Relaxed structures: Im-3m Nb(110) on Fm-3m LaN(100)

9 cells of Nb(110) on 5 of LaN(100), with [1-1-1] along [01-3]; the film is strained by +3.7% and −2.3% in the plane and −0.9% along its normal. The learned potential PET-MAD placed the film on the substrate, for up to three pairs of terminations. DFT then relaxed up to 6 Å on each side of the interface, with the rest of the substrate held and the rest of the film rigid, and the same atoms of each slab alone.

The interface (La45N45Nb45), relaxed in r2SCAN+rVV10:
135
Lattice="3.7406 7.4812 0 -7.4812 3.7406 0 0 0 46.08" pbc="T T F"
La -7.479 3.743 6.761
La -3.738 3.743 6.761
La 0.002 3.743 6.761
La -3.738 7.483 6.761
La 0.002 7.484 6.761
N -1.877 1.858 6.854
N -5.617 5.598 6.854
N -1.877 5.598 6.854
N 1.864 5.598 6.854
N -1.877 9.339 6.854
N -0.004 0.003 9.206
N -3.744 3.743 9.206
N -0.004 3.743 9.206
N -3.744 7.484 9.206
N -0.004 7.484 9.206
La -1.868 1.871 9.287
La -5.608 5.611 9.287
La -1.868 5.611 9.287
La 1.873 5.611 9.287
La -1.868 9.352 9.287
La 0 0 11.882
N -1.87 1.87 11.882
La -3.741 3.741 11.882
La 0 3.741 11.882
N -5.611 5.611 11.882
N -1.87 5.611 11.882
N 1.87 5.611 11.882
La -3.741 7.481 11.882
La 0 7.481 11.882
N -1.87 9.351 11.882
N 0 0 14.527
La -1.87 1.87 14.527
N -3.741 3.741 14.527
N 0 3.741 14.527
La -5.611 5.611 14.527
La -1.87 5.611 14.527
La 1.87 5.611 14.527
N -3.741 7.481 14.527
N 0 7.481 14.527
La -1.87 9.351 14.527
La 0 0 17.172
N -1.87 1.87 17.172
La -3.741 3.741 17.172
La 0 3.741 17.172
N -5.611 5.611 17.172
N -1.87 5.611 17.172
N 1.87 5.611 17.172
La -3.741 7.481 17.172
La 0 7.481 17.172
N -1.87 9.351 17.172
N 0 0 19.817
La -1.87 1.87 19.817
N -3.741 3.741 19.817
N 0 3.741 19.817
La -5.611 5.611 19.817
La -1.87 5.611 19.817
La 1.87 5.611 19.817
N -3.741 7.481 19.817
N 0 7.481 19.817
La -1.87 9.351 19.817
La 0 0 22.462
N -1.87 1.87 22.462
La -3.741 3.741 22.462
La 0 3.741 22.462
N -5.611 5.611 22.462
N -1.87 5.611 22.462
N 1.87 5.611 22.462
La -3.741 7.481 22.462
La 0 7.481 22.462
N -1.87 9.351 22.462
La -5.601 5.621 24.899
La -1.932 1.851 25.047
N -3.774 3.76 25.04
N 0.062 3.766 25.045
La -1.841 5.638 25.047
La 1.882 5.599 25.031
La -1.877 9.34 25.089
N -7.462 3.773 25.167
N -3.772 7.452 25.249
N 0.013 7.454 25.184
La 0.011 3.618 27.477
La -3.771 3.867 27.462
La -0.093 0.052 27.58
N -2.076 2.01 27.701
N -1.701 5.396 27.814
La -0.006 7.393 27.752
La -3.604 7.583 27.822
N -1.853 9.564 27.788
N 2.04 5.584 28.217
N -5.731 5.974 28.72
Nb -2.324 2.161 29.746
Nb -1.605 5.024 29.808
Nb -1.745 9.821 29.787
Nb 1.504 4.282 30.074
Nb 2.708 6.584 30.098
Nb -4.479 5.108 30.171
Nb 0.302 1.687 30.283
Nb -0.049 7.303 30.555
Nb -3.065 7.585 30.58
Nb -0.657 3.196 32.422
Nb -3.5 3.578 32.413
Nb -6.385 3.984 32.471
Nb 0.648 5.655 32.492
Nb -5.229 6.464 32.506
Nb 1.956 8.217 32.499
Nb -3.973 9.011 32.531
Nb -2.277 6.04 32.56
Nb -0.994 8.63 32.576
Nb 0.224 1.701 34.813
Nb -2.685 2.116 34.813
Nb 1.471 4.195 34.813
Nb -1.438 4.61 34.813
Nb -4.348 5.026 34.813
Nb 2.718 6.688 34.813
Nb -0.191 7.104 34.813
Nb -3.101 7.52 34.813
Nb -1.854 10.013 34.813
Nb -0.604 3.156 37.141
Nb -3.513 3.572 37.141
Nb -6.423 3.987 37.141
Nb 0.643 5.65 37.141
Nb -2.267 6.065 37.141
Nb -5.176 6.481 37.141
Nb 1.89 8.144 37.141
Nb -1.02 8.559 37.141
Nb -3.929 8.975 37.141
Nb 0.228 1.7 39.35
Nb -2.682 2.115 39.35
Nb 1.474 4.193 39.35
Nb -1.435 4.609 39.35
Nb -4.344 5.024 39.35
Nb 2.721 6.687 39.35
Nb -0.188 7.103 39.35
Nb -3.097 7.518 39.35
Nb -1.85 10.012 39.35

The strained slab of Im-3m Nb(110) alone (Nb45), relaxed in r2SCAN+rVV10:
45
Lattice="3.7406 7.4812 0 -7.4812 3.7406 0 0 0 22.4" pbc="T T F"
Nb 0.237 1.728 6.627
Nb -2.673 2.143 6.629
Nb 1.484 4.222 6.628
Nb -1.426 4.638 6.628
Nb -4.335 5.054 6.629
Nb 2.729 6.715 6.628
Nb -0.179 7.131 6.628
Nb -3.091 7.546 6.628
Nb -1.842 10.04 6.628
Nb -0.595 3.182 8.87
Nb -3.505 3.598 8.87
Nb -6.414 4.014 8.87
Nb 0.652 5.676 8.87
Nb -2.258 6.092 8.87
Nb -5.167 6.507 8.87
Nb 1.898 8.17 8.87
Nb -1.011 8.586 8.87
Nb -3.92 9.001 8.87
Nb 0.236 1.727 11.2
Nb -2.673 2.143 11.2
Nb 1.483 4.221 11.2
Nb -1.426 4.637 11.2
Nb -4.336 5.052 11.2
Nb 2.73 6.715 11.2
Nb -0.179 7.13 11.2
Nb -3.089 7.546 11.2
Nb -1.842 10.04 11.2
Nb -0.592 3.183 13.528
Nb -3.502 3.598 13.528
Nb -6.411 4.014 13.528
Nb 0.655 5.676 13.528
Nb -2.255 6.092 13.528
Nb -5.164 6.508 13.528
Nb 1.901 8.17 13.528
Nb -1.008 8.586 13.528
Nb -3.917 9.002 13.528
Nb 0.239 1.726 15.737
Nb -2.67 2.142 15.737
Nb 1.486 4.22 15.737
Nb -1.423 4.636 15.737
Nb -4.332 5.051 15.737
Nb 2.733 6.714 15.737
Nb -0.176 7.129 15.737
Nb -3.086 7.545 15.737
Nb -1.839 10.039 15.737
